Relaxed structures from a DFT study of Sc on W's site in free-standing monolayer 2H-WSe2

They can include metastable forms and reference structures, such as a clean host or a free molecule. Learned potentials proposed many of the starting structures, and made any amorphous part.

A slab (ScSe72W35, charge +2, net moment 1 μB), relaxed in r2SCAN+rVV10:
108
Lattice="19.7951 0 0 -9.8975 17.143 0 0 0 19" pbc="T T F"
Se 6.603 1.908 7.833
Se 9.897 1.906 7.824
Se 13.192 1.908 7.832
Se -1.665 4.846 7.805
Se 1.667 4.847 7.804
Se 4.955 4.761 7.833
Se 8.249 4.761 7.835
Se 11.546 4.761 7.834
Se 14.841 4.761 7.833
Se -3.307 7.636 7.832
Se 0 7.646 7.835
Se 3.308 7.636 7.832
Se 6.603 7.615 7.827
Se 9.898 7.613 7.831
Se 13.192 7.616 7.826
Se -4.938 10.461 7.827
Se -1.645 10.48 7.825
Se 1.646 10.48 7.825
Se 4.938 10.461 7.827
Se 8.247 10.464 7.832
Se 11.549 10.464 7.832
Se -6.551 13.285 7.821
Se -3.278 13.318 7.833
Se 0 13.325 7.824
Se 3.278 13.318 7.832
Se 6.551 13.284 7.821
Se 9.898 13.332 7.847
Se -8.128 16.126 7.835
Se 8.129 16.126 7.835
Se -4.871 16.161 7.807
Se -1.633 16.187 7.832
Se 1.633 16.186 7.832
Se 4.872 16.161 7.807
Se 3.273 1.889 7.864
Se 16.522 1.89 7.861
Se 0.002 2.045 7.851
W 6.617 -0.001 9.5
W 9.898 0.01 9.5
W 13.177 0 9.499
W 4.947 2.853 9.5
W 8.256 2.852 9.5
W 11.539 2.852 9.5
W 14.85 2.852 9.499
W -1.658 3.004 9.5
W 1.658 3.006 9.5
W -3.31 5.732 9.5
W 0.001 5.737 9.5
W 3.311 5.732 9.5
W 6.597 5.718 9.5
W 9.898 5.713 9.5
W 13.198 5.719 9.499
W -1.655 8.59 9.5
W 1.655 8.59 9.5
W 4.959 8.569 9.5
W 8.247 8.563 9.5
W 11.549 8.563 9.5
W 14.836 8.568 9.5
W -6.582 11.402 9.5
W -3.29 11.414 9.5
W 0 11.427 9.5
W 3.29 11.415 9.5
W 6.582 11.4 9.5
W 9.898 11.417 9.5
W -8.176 14.214 9.5
W 8.177 14.215 9.5
W -4.923 14.274 9.5
W -1.632 14.277 9.5
W 1.633 14.277 9.5
W 4.923 14.273 9.499
W -6.474 17.075 9.5
W 6.476 17.076 9.499
Sc 9.899 17.111 9.5
Se 3.273 1.889 11.137
Se 16.522 1.89 11.137
Se 0.001 2.044 11.148
Se 6.604 1.908 11.168
Se 9.898 1.906 11.176
Se 13.192 1.908 11.167
Se -1.666 4.846 11.194
Se 1.667 4.847 11.196
Se 4.955 4.761 11.168
Se 8.25 4.761 11.165
Se 11.546 4.761 11.165
Se 14.841 4.76 11.166
Se -3.307 7.636 11.168
Se 0 7.646 11.165
Se 3.308 7.636 11.168
Se 6.604 7.616 11.173
Se 9.898 7.613 11.168
Se 13.192 7.616 11.173
Se -4.938 10.461 11.173
Se -1.645 10.48 11.175
Se 1.646 10.48 11.175
Se 4.938 10.461 11.173
Se 8.246 10.464 11.168
Se 11.549 10.464 11.167
Se -6.551 13.285 11.179
Se -3.278 13.318 11.167
Se 0 13.325 11.176
Se 3.278 13.318 11.167
Se 6.551 13.284 11.178
Se 9.898 13.331 11.153
Se -8.128 16.126 11.165
Se 8.129 16.126 11.165
Se -4.871 16.161 11.194
Se -1.632 16.187 11.167
Se 1.633 16.186 11.167
Se 4.872 16.161 11.191

A slab (ScSe72W35, net moment 1 μB), relaxed in r2SCAN+rVV10:
108
Lattice="19.7951 0 0 -9.8975 17.143 0 0 0 19" pbc="T T F"
Se 6.604 1.906 7.839
Se 9.898 1.907 7.831
Se 13.193 1.907 7.829
Se 16.509 1.9 7.848
Se 0.006 2.023 7.83
Se -1.659 4.82 7.822
Se 1.666 4.822 7.823
Se 4.954 4.763 7.839
Se 8.25 4.761 7.837
Se 11.546 4.763 7.833
Se 14.844 4.765 7.832
Se -3.301 7.632 7.83
Se 0.003 7.638 7.835
Se 3.305 7.63 7.834
Se 6.601 7.615 7.834
Se 9.899 7.616 7.834
Se 13.196 7.617 7.83
Se -4.936 10.463 7.83
Se -1.643 10.476 7.83
Se 1.647 10.475 7.83
Se 4.94 10.461 7.83
Se 8.249 10.469 7.832
Se 11.55 10.47 7.834
Se -6.545 13.29 7.817
Se -3.278 13.321 7.835
Se 0.002 13.327 7.828
Se 3.282 13.32 7.829
Se 6.554 13.288 7.813
Se -8.131 16.126 7.827
Se 8.15 16.129 7.822
Se -4.884 16.169 7.819
Se -1.633 16.187 7.831
Se 1.636 16.186 7.826
Se 4.893 16.171 7.815
Se 3.292 1.894 7.863
Se 9.905 13.346 7.855
W 9.901 0.002 9.497
W -1.66 2.95 9.499
W 4.955 2.86 9.505
W 8.255 2.856 9.501
W 11.546 2.857 9.496
W 14.845 2.858 9.495
W 1.658 2.958 9.505
W -3.308 5.737 9.498
W 0.004 5.741 9.503
W 3.311 5.736 9.505
W 6.601 5.715 9.503
W 9.899 5.713 9.5
W 13.197 5.715 9.497
W -1.65 8.581 9.5
W 1.654 8.582 9.502
W 4.952 8.569 9.501
W 8.248 8.568 9.5
W 11.551 8.567 9.498
W 14.846 8.568 9.498
W -6.579 11.408 9.499
W -3.288 11.417 9.499
W 0.002 11.427 9.499
W 3.292 11.419 9.498
W 6.585 11.406 9.497
W 9.897 11.423 9.498
W -8.156 14.219 9.5
W 8.165 14.227 9.495
W -4.922 14.271 9.501
W -1.634 14.281 9.499
W 1.641 14.281 9.495
W 4.927 14.268 9.493
Sc -9.886 17.136 9.499
W -6.494 17.096 9.505
W -3.271 17.137 9.503
W 3.275 17.139 9.493
W 6.513 17.106 9.493
Se 3.291 1.893 11.148
Se 16.506 1.897 11.143
Se 9.9 13.346 11.14
Se 6.607 1.906 11.168
Se 9.903 1.906 11.166
Se 13.195 1.905 11.16
Se 0.002 2.02 11.173
Se -1.662 4.819 11.178
Se 1.664 4.822 11.186
Se 4.955 4.764 11.171
Se 8.253 4.762 11.166
Se 11.548 4.761 11.163
Se 14.843 4.763 11.162
Se -3.303 7.631 11.168
Se 0.001 7.639 11.168
Se 3.305 7.633 11.171
Se 6.603 7.618 11.168
Se 9.9 7.617 11.164
Se 13.196 7.615 11.166
Se -4.936 10.462 11.167
Se -1.643 10.477 11.169
Se 1.648 10.479 11.168
Se 4.941 10.466 11.167
Se 8.248 10.471 11.164
Se 11.549 10.47 11.163
Se -6.546 13.288 11.183
Se -3.276 13.32 11.165
Se 0.005 13.328 11.167
Se 3.284 13.323 11.162
Se 6.553 13.291 11.176
Se -8.135 16.124 11.176
Se 8.147 16.127 11.167
Se -4.882 16.167 11.187
Se -1.629 16.186 11.168
Se 1.639 16.186 11.164
Se 4.893 16.171 11.171

A slab (ScSe72W35, net moment 3 μB), relaxed in r2SCAN+rVV10:
108
Lattice="19.7951 0 0 -9.8975 17.143 0 0 0 19" pbc="T T F"
Se 6.604 1.905 7.834
Se 9.899 1.906 7.831
Se 13.194 1.904 7.835
Se 0.002 2.019 7.823
Se -1.66 4.82 7.817
Se 1.662 4.82 7.817
Se 4.953 4.763 7.834
Se 8.25 4.761 7.834
Se 11.547 4.761 7.835
Se 14.844 4.763 7.834
Se -3.302 7.631 7.831
Se 0.001 7.638 7.834
Se 3.305 7.631 7.831
Se 6.601 7.617 7.832
Se 9.898 7.617 7.834
Se 13.196 7.617 7.831
Se -4.938 10.464 7.83
Se -1.644 10.477 7.828
Se 1.647 10.477 7.829
Se 4.94 10.464 7.832
Se 8.248 10.471 7.835
Se 11.549 10.471 7.834
Se -6.551 13.293 7.817
Se -3.28 13.322 7.833
Se 0.002 13.327 7.829
Se 3.283 13.322 7.835
Se 6.553 13.292 7.818
Se -8.146 16.131 7.822
Se 8.148 16.131 7.823
Se -4.89 16.169 7.816
Se -1.634 16.186 7.831
Se 1.637 16.186 7.832
Se 4.893 16.169 7.818
Se 3.289 1.896 7.859
Se 16.509 1.896 7.859
Se 9.899 13.346 7.859
W 9.899 0.002 9.499
W 4.956 2.859 9.499
W 8.253 2.855 9.499
W 11.545 2.855 9.499
W 14.842 2.859 9.5
W -1.657 2.959 9.501
W 1.66 2.96 9.501
W -3.305 5.735 9.499
W 0.002 5.738 9.5
W 3.308 5.734 9.5
W 6.6 5.716 9.499
W 9.899 5.713 9.499
W 13.197 5.716 9.499
W -1.651 8.582 9.499
W 1.654 8.582 9.499
W 4.952 8.568 9.499
W 8.247 8.568 9.499
W 11.551 8.568 9.499
W 14.845 8.569 9.498
W -6.582 11.41 9.499
W -3.289 11.418 9.498
W 0.001 11.427 9.499
W 3.291 11.418 9.5
W 6.584 11.409 9.5
W 9.898 11.422 9.5
W -8.16 14.225 9.5
W 8.164 14.225 9.502
W -4.926 14.272 9.499
W -1.636 14.281 9.499
W 1.639 14.281 9.5
W 4.928 14.272 9.501
Sc -9.896 17.141 9.502
W -6.502 17.096 9.5
W -3.275 17.137 9.499
W 3.278 17.137 9.5
W 6.505 17.097 9.502
Se 3.29 1.897 11.142
Se 16.509 1.897 11.143
Se 9.899 13.345 11.143
Se 6.605 1.905 11.164
Se 9.899 1.906 11.167
Se 13.193 1.905 11.165
Se 0.002 2.019 11.179
Se -1.66 4.821 11.183
Se 1.662 4.821 11.183
Se 4.954 4.763 11.165
Se 8.251 4.761 11.163
Se 11.547 4.761 11.163
Se 14.844 4.764 11.165
Se -3.302 7.632 11.167
Se 0.001 7.639 11.165
Se 3.304 7.632 11.167
Se 6.601 7.616 11.167
Se 9.899 7.616 11.163
Se 13.196 7.617 11.167
Se -4.937 10.464 11.167
Se -1.644 10.477 11.169
Se 1.646 10.477 11.169
Se 4.94 10.464 11.168
Se 8.248 10.47 11.165
Se 11.55 10.47 11.164
Se -6.55 13.292 11.183
Se -3.28 13.321 11.164
Se 0.001 13.327 11.169
Se 3.282 13.321 11.166
Se 6.553 13.291 11.184
Se -8.144 16.13 11.18
Se 8.148 16.13 11.181
Se -4.889 16.169 11.183
Se -1.634 16.186 11.167
Se 1.636 16.186 11.168
Se 4.892 16.169 11.184

A slab (ScSe72W35, charge +1, net moment 2 μB), relaxed in r2SCAN+rVV10:
108
Lattice="19.7951 0 0 -9.8975 17.143 0 0 0 19" pbc="T T F"
Se 6.608 1.907 7.834
Se 9.9 1.906 7.828
Se 13.198 1.906 7.834
Se -0.001 2.033 7.841
Se -1.661 4.842 7.806
Se 1.668 4.827 7.819
Se 4.957 4.765 7.833
Se 8.253 4.762 7.833
Se 11.549 4.76 7.836
Se 14.846 4.759 7.834
Se -3.304 7.634 7.834
Se 0.004 7.643 7.834
Se 3.308 7.634 7.829
Se 6.604 7.615 7.831
Se 9.9 7.614 7.833
Se 13.196 7.615 7.828
Se -4.938 10.464 7.83
Se -1.644 10.479 7.827
Se 1.647 10.477 7.828
Se 4.939 10.461 7.829
Se 8.249 10.467 7.833
Se 11.55 10.466 7.834
Se -6.552 13.29 7.819
Se -3.28 13.322 7.833
Se -0.001 13.327 7.827
Se 3.28 13.317 7.834
Se 6.551 13.284 7.819
Se -8.136 16.125 7.816
Se 8.136 16.126 7.841
Se -4.888 16.171 7.819
Se -1.634 16.186 7.83
Se 1.634 16.186 7.834
Se 4.873 16.159 7.806
Se 3.298 1.898 7.852
Se 16.529 1.885 7.869
Se 9.902 13.337 7.852
W 9.896 0.006 9.5
W 4.958 2.86 9.5
W 8.258 2.857 9.5
W 11.547 2.851 9.5
W 14.853 2.853 9.5
W -1.642 3 9.5
W 1.672 2.959 9.5
W -3.306 5.729 9.5
W -0.002 5.741 9.5
W 3.314 5.74 9.5
W 6.604 5.715 9.5
W 9.899 5.713 9.5
W 13.202 5.717 9.5
W -1.649 8.587 9.5
W 1.657 8.584 9.5
W 4.954 8.568 9.5
W 8.25 8.566 9.5
W 11.552 8.563 9.5
W 14.84 8.569 9.5
W -6.582 11.407 9.5
W -3.288 11.418 9.5
W 0 11.428 9.5
W 3.292 11.415 9.5
W 6.583 11.402 9.5
W 9.899 11.418 9.5
W -8.17 14.219 9.5
W 8.17 14.215 9.5
W -4.926 14.272 9.5
W -1.635 14.281 9.5
W 1.636 14.277 9.5
W 4.925 14.273 9.5
Sc -9.857 17.119 9.499
W -6.502 17.108 9.5
W -3.273 17.139 9.5
W 3.282 17.141 9.5
W 6.478 17.064 9.5
Se 3.298 1.898 11.148
Se 16.529 1.885 11.131
Se 9.902 13.337 11.148
Se 6.609 1.907 11.166
Se 9.9 1.906 11.172
Se 13.198 1.906 11.166
Se -0.001 2.032 11.158
Se -1.661 4.842 11.194
Se 1.668 4.827 11.181
Se 4.957 4.765 11.167
Se 8.253 4.761 11.167
Se 11.549 4.76 11.163
Se 14.845 4.76 11.166
Se -3.304 7.634 11.166
Se 0.004 7.643 11.166
Se 3.307 7.634 11.171
Se 6.604 7.615 11.169
Se 9.9 7.614 11.166
Se 13.196 7.615 11.171
Se -4.938 10.464 11.17
Se -1.644 10.48 11.173
Se 1.647 10.478 11.171
Se 4.939 10.461 11.171
Se 8.249 10.467 11.167
Se 11.55 10.466 11.166
Se -6.551 13.29 11.181
Se -3.28 13.322 11.166
Se -0.001 13.327 11.173
Se 3.28 13.317 11.166
Se 6.551 13.284 11.181
Se -8.136 16.126 11.184
Se 8.137 16.126 11.159
Se -4.888 16.171 11.181
Se -1.634 16.186 11.17
Se 1.634 16.186 11.166
Se 4.873 16.159 11.193

A slab (ScSe72W35, charge +1), relaxed in r2SCAN+rVV10:
108
Lattice="19.7951 0 0 -9.8975 17.143 0 0 0 19" pbc="T T F"
Se 6.6 1.906 7.832
Se 9.898 1.904 7.83
Se 13.188 1.905 7.832
Se -1.667 4.837 7.819
Se 4.952 4.758 7.834
Se 8.248 4.76 7.834
Se 11.545 4.762 7.834
Se 14.84 4.759 7.839
Se 1.665 4.853 7.8
Se -3.308 7.637 7.829
Se -0.002 7.646 7.835
Se 3.307 7.637 7.832
Se 6.602 7.617 7.83
Se 9.898 7.612 7.831
Se 13.191 7.615 7.829
Se -4.937 10.46 7.825
Se -1.647 10.478 7.828
Se 1.647 10.481 7.828
Se 4.937 10.465 7.827
Se 8.243 10.464 7.832
Se 11.547 10.466 7.837
Se -6.558 13.288 7.835
Se -3.277 13.316 7.831
Se 0.003 13.325 7.827
Se 3.278 13.318 7.828
Se 6.563 13.292 7.841
Se 9.901 13.323 7.835
Se -8.123 16.127 7.842
Se 8.145 16.134 7.843
Se -4.865 16.157 7.804
Se -1.632 16.184 7.833
Se 1.636 16.184 7.831
Se 4.886 16.17 7.829
Se 3.262 1.886 7.874
Se 16.509 1.904 7.853
Se 0.004 2.051 7.851
W 9.9 0.001 9.5
W 13.167 0.003 9.502
W 14.841 2.845 9.502
W 4.947 2.85 9.499
W 8.251 2.852 9.499
W 11.543 2.856 9.5
W -1.682 2.975 9.502
W 1.647 3.022 9.501
W -3.311 5.743 9.501
W 0.006 5.742 9.5
W 3.308 5.733 9.499
W 6.597 5.717 9.499
W 9.896 5.712 9.499
W 13.194 5.718 9.5
W -1.657 8.586 9.5
W 1.653 8.589 9.499
W 4.954 8.572 9.499
W 8.25 8.564 9.499
W 11.546 8.562 9.5
W 14.839 8.569 9.5
W -6.575 11.396 9.5
W -3.292 11.415 9.499
W -0.001 11.426 9.499
W 3.292 11.421 9.5
W 6.581 11.393 9.501
W 9.889 11.423 9.501
W 8.215 14.239 9.502
W 11.583 14.211 9.501
W -4.912 14.276 9.5
W -1.634 14.275 9.499
W 1.64 14.277 9.501
W 4.909 14.266 9.502
Sc -9.888 17.13 9.504
W -6.472 17.053 9.5
W -3.278 17.141 9.499
W 6.521 17.099 9.503
Se 3.263 1.886 11.127
Se 6.6 1.906 11.166
Se 9.897 1.905 11.17
Se 13.187 1.905 11.171
Se 16.509 1.905 11.152
Se 0.006 2.053 11.153
Se -1.667 4.839 11.183
Se 4.953 4.758 11.164
Se 8.247 4.76 11.163
Se 11.544 4.762 11.166
Se 14.839 4.761 11.163
Se 1.666 4.854 11.2
Se -3.308 7.638 11.171
Se -0.001 7.646 11.165
Se 3.307 7.637 11.166
Se 6.602 7.616 11.168
Se 9.897 7.612 11.168
Se 13.191 7.616 11.17
Se -4.937 10.46 11.174
Se -1.647 10.478 11.171
Se 1.646 10.48 11.171
Se 4.937 10.463 11.173
Se 8.243 10.462 11.168
Se 11.547 10.465 11.163
Se -6.556 13.287 11.166
Se -3.277 13.315 11.168
Se 0.002 13.325 11.172
Se 3.277 13.317 11.174
Se 6.563 13.29 11.163
Se 9.902 13.321 11.168
Se -8.121 16.126 11.162
Se 8.145 16.133 11.163
Se -4.864 16.157 11.195
Se -1.632 16.184 11.166
Se 1.634 16.184 11.17
Se 4.884 16.17 11.175

A slab (ScSe72W35, charge +1, net moment 2 μB), relaxed in HSE06:
108
Lattice="19.7233 0 0 -9.8616 17.0809 0 0 0 19" pbc="T T F"
Se 6.584 1.901 7.837
Se 9.863 1.901 7.832
Se 13.148 1.9 7.837
Se -0.003 2.035 7.845
Se 8.222 4.746 7.837
Se 11.506 4.745 7.84
Se 14.79 4.745 7.837
Se -1.656 4.833 7.804
Se 1.66 4.813 7.82
Se 4.938 4.75 7.837
Se -3.294 7.609 7.838
Se 0.003 7.618 7.838
Se 3.295 7.608 7.833
Se 6.579 7.589 7.835
Se 9.863 7.588 7.837
Se 13.147 7.589 7.832
Se -4.921 10.428 7.834
Se -1.64 10.443 7.831
Se 1.639 10.441 7.832
Se 4.92 10.423 7.833
Se 8.217 10.429 7.837
Se 11.508 10.428 7.837
Se -6.527 13.242 7.82
Se 6.523 13.236 7.819
Se -3.27 13.275 7.838
Se -0.002 13.28 7.831
Se 3.265 13.269 7.838
Se -8.103 16.065 7.815
Se -4.87 16.112 7.82
Se -1.63 16.129 7.834
Se 1.625 16.129 7.838
Se 4.848 16.098 7.804
Se 8.098 16.065 7.844
Se 3.287 1.892 7.858
Se 16.47 1.879 7.879
Se 9.866 13.288 7.858
W 9.858 0.007 9.5
W 8.226 2.848 9.5
W 11.504 2.841 9.5
W 14.791 2.847 9.5
W 4.942 2.852 9.5
W -1.634 3.009 9.5
W 1.67 2.959 9.5
W -3.293 5.71 9.5
W -0.005 5.722 9.5
W 3.299 5.72 9.5
W 6.578 5.696 9.5
W 9.862 5.693 9.5
W 13.153 5.697 9.5
W 4.935 8.538 9.5
W 8.218 8.536 9.5
W 11.509 8.533 9.5
W 14.784 8.54 9.5
W -1.645 8.558 9.5
W 1.651 8.554 9.5
W -6.559 11.368 9.5
W -3.278 11.378 9.5
W -0.001 11.388 9.5
W 3.279 11.374 9.5
W 6.557 11.364 9.5
W 9.862 11.375 9.5
W -8.135 14.164 9.5
W -4.91 14.222 9.5
W -1.631 14.231 9.5
W 1.628 14.226 9.5
W 4.904 14.224 9.5
W 8.134 14.155 9.499
W -6.473 17.044 9.5
W 6.439 16.992 9.499
Sc -9.82 17.057 9.498
W -3.263 17.077 9.5
W 3.27 17.078 9.5
Se 3.287 1.892 11.142
Se 16.47 1.878 11.12
Se 9.866 13.288 11.142
Se 6.584 1.901 11.163
Se 9.863 1.901 11.168
Se 13.148 1.9 11.163
Se -0.003 2.034 11.154
Se 8.222 4.746 11.163
Se 11.506 4.744 11.16
Se 14.79 4.744 11.164
Se -1.656 4.833 11.196
Se 1.66 4.813 11.18
Se 4.938 4.75 11.163
Se -3.294 7.609 11.162
Se 0.003 7.618 11.163
Se 3.295 7.608 11.168
Se 6.579 7.589 11.165
Se 9.863 7.588 11.163
Se 13.147 7.589 11.168
Se -4.921 10.428 11.167
Se -1.64 10.443 11.169
Se 1.639 10.441 11.168
Se 4.92 10.424 11.168
Se 8.217 10.429 11.163
Se 11.508 10.428 11.163
Se -6.527 13.242 11.18
Se 6.523 13.236 11.18
Se -3.27 13.275 11.163
Se -0.002 13.28 11.169
Se 3.265 13.269 11.162
Se -8.104 16.066 11.183
Se -4.87 16.113 11.18
Se -1.63 16.129 11.167
Se 1.625 16.129 11.162
Se 4.849 16.098 11.196
Se 8.098 16.066 11.153

A slab (ScSe72W35, charge +1), relaxed in HSE06:
108
Lattice="19.7233 0 0 -9.8616 17.0809 0 0 0 19" pbc="T T F"
Se 6.581 1.899 7.833
Se 9.863 1.899 7.833
Se 13.145 1.899 7.834
Se 4.936 4.743 7.84
Se 8.22 4.744 7.839
Se 11.506 4.744 7.839
Se 14.789 4.743 7.84
Se -1.658 4.842 7.803
Se 1.66 4.841 7.804
Se -3.297 7.613 7.835
Se 0.001 7.625 7.84
Se 3.299 7.613 7.835
Se 6.58 7.59 7.834
Se 9.863 7.584 7.833
Se 13.145 7.59 7.834
Se -4.92 10.428 7.828
Se -1.641 10.445 7.832
Se 1.642 10.445 7.832
Se 4.922 10.428 7.828
Se 8.216 10.425 7.839
Se 11.51 10.424 7.839
Se -6.546 13.248 7.847
Se 6.548 13.248 7.846
Se -3.267 13.269 7.833
Se 0.001 13.279 7.831
Se 3.269 13.269 7.833
Se 9.862 13.26 7.826
Se -8.098 16.072 7.837
Se -4.851 16.104 7.813
Se -1.627 16.127 7.837
Se 1.629 16.126 7.837
Se 4.852 16.103 7.813
Se 8.099 16.072 7.837
Se 3.257 1.888 7.875
Se 16.469 1.887 7.875
Se 0.001 2.055 7.861
W 6.597 0.003 9.5
W 9.863 0.004 9.5
W 13.128 0.002 9.5
W 4.938 2.84 9.5
W 8.221 2.843 9.5
W 11.504 2.843 9.5
W 14.788 2.84 9.5
W -1.653 3.019 9.5
W 1.656 3.018 9.5
W -3.294 5.718 9.5
W 0.001 5.723 9.5
W 3.295 5.718 9.5
W 6.574 5.697 9.5
W 9.863 5.692 9.5
W 13.151 5.697 9.5
W 4.94 8.544 9.5
W 8.223 8.529 9.5
W 11.503 8.529 9.5
W 14.785 8.544 9.5
W -1.65 8.56 9.5
W 1.652 8.56 9.5
W -6.552 11.354 9.5
W -3.282 11.378 9.5
W 0.001 11.388 9.5
W 3.283 11.377 9.5
W 6.553 11.354 9.5
W 9.863 11.378 9.5
W -4.891 14.225 9.5
W -1.632 14.224 9.5
W 1.633 14.224 9.5
W 4.893 14.225 9.5
W 8.216 14.172 9.5
W 11.509 14.173 9.5
W -6.464 16.997 9.5
W 6.464 16.996 9.5
Sc 9.862 17.033 9.5
Se 3.257 1.888 11.125
Se 16.469 1.887 11.125
Se 0.001 2.055 11.139
Se 6.581 1.899 11.166
Se 9.863 1.899 11.166
Se 13.145 1.899 11.166
Se 4.937 4.743 11.16
Se 8.22 4.744 11.161
Se 11.505 4.744 11.161
Se 14.789 4.743 11.16
Se -1.658 4.842 11.197
Se 1.66 4.841 11.196
Se -3.297 7.614 11.165
Se 0.001 7.625 11.16
Se 3.299 7.613 11.164
Se 6.58 7.59 11.166
Se 9.863 7.584 11.166
Se 13.145 7.59 11.166
Se -4.92 10.428 11.172
Se -1.64 10.445 11.168
Se 1.642 10.445 11.168
Se 4.922 10.428 11.172
Se 8.216 10.424 11.161
Se 11.51 10.424 11.161
Se -6.546 13.248 11.153
Se 6.548 13.248 11.154
Se -3.267 13.269 11.167
Se 0.001 13.279 11.169
Se 3.269 13.269 11.167
Se 9.862 13.259 11.175
Se -8.097 16.072 11.164
Se -4.851 16.104 11.187
Se -1.627 16.127 11.163
Se 1.628 16.126 11.163
Se 4.852 16.103 11.187
Se 8.099 16.072 11.164

A slab (ScSe72W35, charge +1), relaxed in HSE06:
108
Lattice="19.7233 0 0 -9.8616 17.0809 0 0 0 19" pbc="T T F"
Se 6.586 1.9 7.836
Se 9.863 1.9 7.832
Se 13.149 1.899 7.837
Se -0.002 2.04 7.846
Se 4.939 4.75 7.837
Se 8.223 4.745 7.836
Se 11.507 4.744 7.84
Se 14.792 4.743 7.837
Se -1.655 4.836 7.802
Se 1.661 4.815 7.821
Se -3.294 7.609 7.838
Se 0.003 7.62 7.837
Se 3.295 7.609 7.831
Se 6.58 7.588 7.834
Se 9.863 7.587 7.836
Se 13.147 7.589 7.832
Se -4.921 10.428 7.833
Se -1.64 10.443 7.831
Se 1.639 10.441 7.832
Se 4.92 10.423 7.831
Se 8.218 10.428 7.837
Se 11.509 10.427 7.836
Se -6.529 13.242 7.824
Se 6.523 13.235 7.821
Se -3.269 13.275 7.836
Se -0.003 13.28 7.831
Se 3.265 13.268 7.837
Se -8.108 16.068 7.82
Se -4.871 16.114 7.823
Se -1.629 16.128 7.833
Se 1.625 16.129 7.838
Se 4.846 16.096 7.802
Se 8.094 16.063 7.846
Se 3.288 1.896 7.854
Se 16.473 1.876 7.883
Se 9.864 13.285 7.855
W 9.857 0.006 9.5
W 4.943 2.85 9.499
W 8.226 2.848 9.499
W 11.505 2.841 9.5
W 14.793 2.846 9.5
W -1.631 3.016 9.5
W 1.676 2.958 9.499
W -3.292 5.71 9.5
W -0.006 5.724 9.5
W 3.3 5.722 9.499
W 6.58 5.696 9.499
W 9.863 5.693 9.5
W 13.154 5.697 9.5
W 4.936 8.537 9.499
W 8.219 8.534 9.5
W 11.508 8.533 9.5
W 14.785 8.541 9.5
W -1.645 8.558 9.5
W 1.652 8.554 9.5
W -6.56 11.365 9.5
W -3.278 11.379 9.5
W -0.001 11.388 9.5
W 3.279 11.373 9.5
W 6.556 11.362 9.5
W 9.865 11.375 9.5
W 8.139 14.15 9.5
W -8.142 14.169 9.5
W -4.907 14.22 9.5
W -1.632 14.231 9.5
W 1.627 14.226 9.5
W 4.902 14.224 9.5
W -6.481 17.048 9.499
W 6.434 16.985 9.5
Sc -9.83 17.063 9.499
W -3.261 17.079 9.499
W 3.27 17.077 9.5
Se 3.288 1.896 11.144
Se 16.474 1.876 11.117
Se 9.864 13.285 11.145
Se 6.586 1.9 11.163
Se 9.863 1.9 11.167
Se 13.149 1.899 11.163
Se -0.002 2.039 11.153
Se 4.939 4.75 11.161
Se 8.223 4.745 11.163
Se 11.507 4.744 11.16
Se 14.791 4.744 11.163
Se -1.655 4.836 11.198
Se 1.661 4.814 11.178
Se -3.294 7.609 11.162
Se 0.003 7.619 11.162
Se 3.296 7.609 11.167
Se 6.58 7.588 11.165
Se 9.863 7.587 11.163
Se 13.147 7.589 11.167
Se -4.921 10.428 11.167
Se -1.64 10.443 11.169
Se 1.639 10.441 11.167
Se 4.92 10.422 11.168
Se 8.217 10.428 11.162
Se 11.509 10.427 11.163
Se -6.529 13.242 11.176
Se 6.523 13.235 11.178
Se -3.269 13.275 11.164
Se -0.003 13.279 11.169
Se 3.265 13.268 11.162
Se -8.108 16.069 11.178
Se -4.871 16.114 11.176
Se -1.63 16.128 11.167
Se 1.624 16.128 11.162
Se 4.846 16.096 11.199
Se 8.095 16.063 11.154
